Relaxed surfaces of Cs3NdP2O8 (P21/m)

Miller indices refer to the conventional cell with roughly a = 8.3 Å, b = 5.9 Å, c = 9.9 Å, beta = 90.8°. A slab's termination, or an adsorbate's site, needn't be the most stable one. Unless it was free, the lattice is the bulk crystal's, which may come from another functional.

A (100) slab (12 Cs, 4 Nd, 32 O and 8 P atoms), relaxed in r2SCAN:
56
Lattice="5.9047 0 0 0 9.9269 0 0 0 32.8604" pbc="T T F"
Cs 1.476 7.851 8.468
O 4.429 8.783 9.039
Cs 4.429 5.546 9.415
O 1.476 5.593 10.271
Cs 1.476 0.803 10.53
P 4.429 8.887 10.573
O 0.214 3.415 10.671
O 2.739 3.415 10.671
P 1.476 4.228 11.028
O 4.429 0.415 11.085
O 3.159 8.142 11.109
O 5.699 8.142 11.109
O 4.429 5.314 12.224
Nd 4.429 2.837 12.329
Nd 1.476 7.025 12.369
O 1.476 4.6 12.518
O 0.219 1.645 13.487
O 2.734 1.645 13.487
O 1.476 9.359 13.518
P 4.429 5.64 13.724
P 1.476 0.904 14.02
O 3.165 6.454 14.112
O 5.692 6.454 14.112
Cs 4.429 9.127 14.082
O 4.429 4.259 14.44
Cs 1.476 4.097 15.34
O 1.476 0.939 15.554
Cs 1.476 7.995 16.388
Cs 4.429 1.931 16.472
O 4.429 8.987 17.306
Cs 4.429 5.83 17.521
O 1.476 5.668 18.42
O 0.213 3.473 18.749
O 2.74 3.473 18.749
Cs 1.476 0.8 18.779
P 4.429 9.023 18.84
P 1.476 4.287 19.137
O 4.429 0.568 19.343
O 3.171 8.282 19.373
O 5.686 8.282 19.373
O 4.429 5.327 20.342
Nd 4.429 2.902 20.491
Nd 1.476 7.09 20.531
O 1.476 4.613 20.636
O 0.206 1.785 21.751
O 2.746 1.785 21.751
P 4.429 5.699 21.832
O 1.476 9.512 21.775
O 3.166 6.512 22.19
O 5.691 6.512 22.19
P 1.476 1.04 22.288
Cs 4.429 9.124 22.33
O 4.429 4.334 22.589
Cs 1.476 4.381 23.446
O 1.476 1.144 23.822
Cs 4.429 2.076 24.393

A (20-1) slab (18 Cs, 6 Nd, 48 O and 12 P atoms), relaxed in r2SCAN:
84
Lattice="5.9047 0 0 0 21.373 0 0 0 29.371" pbc="T T F"
Cs 4.429 7.646 8.396
Cs 1.476 10.158 8.454
O 0.194 5.182 8.835
O 2.759 5.182 8.835
Cs 4.429 0.382 9.299
O 1.476 7.34 9.265
O 4.429 10.745 9.286
P 1.476 5.78 9.442
O 1.476 0.465 9.936
Nd 4.429 4.259 10.292
O 0.179 2.539 10.605
O 2.773 2.539 10.605
P 4.429 10.319 10.762
P 1.476 1.693 10.865
O 1.476 5.592 10.98
O 4.429 6.537 11.043
O 3.153 9.436 11.01
O 5.704 9.436 11.01
Cs 1.476 12.079 11.483
Nd 1.476 7.922 11.72
O 4.429 11.498 11.75
Cs 1.476 19.62 12.061
Cs 4.429 16.975 12.176
O 1.476 1.258 12.343
O 0.215 14.496 12.534
O 2.738 14.496 12.534
P 4.429 6.258 12.557
O 4.429 4.699 12.675
O 1.476 16.663 13.024
O 4.429 20.038 13.114
O 3.156 6.836 13.213
O 5.701 6.836 13.213
P 1.476 15.113 13.177
Cs 4.429 1.607 13.356
Cs 1.476 4.119 13.431
O 1.476 9.759 13.818
Nd 4.429 13.381 13.884
Cs 4.429 9.363 14.08
O 0.212 11.84 14.536
O 2.74 11.84 14.536
P 4.429 19.572 14.584
O 1.476 14.87 14.697
O 4.429 15.674 14.674
P 1.476 10.971 14.787
O 3.165 18.703 14.835
O 5.692 18.703 14.835
Cs 1.476 21.18 15.291
Nd 1.476 17.163 15.487
O 4.429 20.785 15.553
Cs 4.429 5.051 15.94
Cs 1.476 7.564 16.015
O 0.204 2.335 16.158
O 2.749 2.335 16.158
P 4.429 15.43 16.194
O 1.476 10.506 16.257
O 4.429 13.88 16.347
O 1.476 4.471 16.696
P 1.476 2.913 16.814
O 3.167 16.047 16.837
O 5.69 16.047 16.837
O 4.429 7.913 17.028
Cs 1.476 13.568 17.195
Cs 4.429 10.923 17.31
O 1.476 19.046 17.621
Nd 4.429 1.249 17.651
Cs 4.429 18.464 17.888
O 1.476 2.633 18.328
O 4.429 3.579 18.391
O 0.201 21.107 18.361
O 2.751 21.107 18.361
P 4.429 7.478 18.506
P 1.476 20.225 18.609
O 3.131 6.632 18.766
O 5.726 6.632 18.766
Nd 1.476 4.912 19.079
O 4.429 8.705 19.435
P 4.429 3.39 19.929
O 4.429 1.83 20.106
Cs 1.476 8.788 20.072
O 1.476 19.799 20.085
O 3.146 3.989 20.536
O 5.711 3.989 20.536
Cs 4.429 20.385 20.917
Cs 1.476 1.524 20.975

A (001) slab (12 Cs, 4 Nd, 32 O and 8 P atoms), relaxed in r2SCAN:
56
Lattice="5.9047 0 0 0 8.1842 0 0 0 37.2766" pbc="T T F"
Cs 1.476 2.306 7.988
O 4.429 3.605 8.168
O 4.429 1.353 9.373
P 4.429 2.882 9.518
Cs 4.429 6.388 9.477
O 3.143 3.321 10.314
O 5.714 3.321 10.314
Nd 1.476 4.029 11.829
O 3.162 5.799 12.14
O 5.695 5.799 12.14
Cs 4.429 1.048 12.517
P 4.429 5.398 12.945
O 1.476 1.966 13.041
O 4.429 3.887 13.252
O 1.476 4.133 14.211
O 4.429 6.093 14.334
P 1.476 2.609 14.463
Cs 1.476 7.072 14.466
O 0.2 2.198 15.228
O 2.753 2.198 15.228
Nd 4.429 3.994 15.751
Cs 4.429 8.138 16.679
O 0.215 5.13 16.934
O 2.737 5.13 16.934
P 1.476 5.656 17.681
O 1.476 7.191 17.653
Cs 1.476 2.17 17.903
O 4.429 2.773 18.129
O 1.476 5.146 19.147
Cs 4.429 5.748 19.374
O 4.429 0.728 19.623
P 4.429 2.262 19.595
O 3.168 2.788 20.343
O 5.69 2.788 20.343
Cs 1.476 7.965 20.597
Nd 1.476 3.924 21.526
O 3.152 5.72 22.048
O 5.705 5.72 22.048
Cs 4.429 0.846 22.81
P 4.429 5.309 22.813
O 1.476 1.826 22.943
O 4.429 3.786 23.066
O 1.476 4.031 24.024
O 4.429 5.952 24.236
P 1.476 2.521 24.332
Cs 1.476 6.87 24.76
O 0.21 2.12 25.136
O 2.742 2.12 25.136
Nd 4.429 3.89 25.448
O 0.19 4.597 26.963
O 2.762 4.597 26.963
Cs 1.476 1.531 27.8
P 1.476 5.036 27.758
O 1.476 6.565 27.903
O 1.476 4.313 29.108
Cs 4.429 5.613 29.288
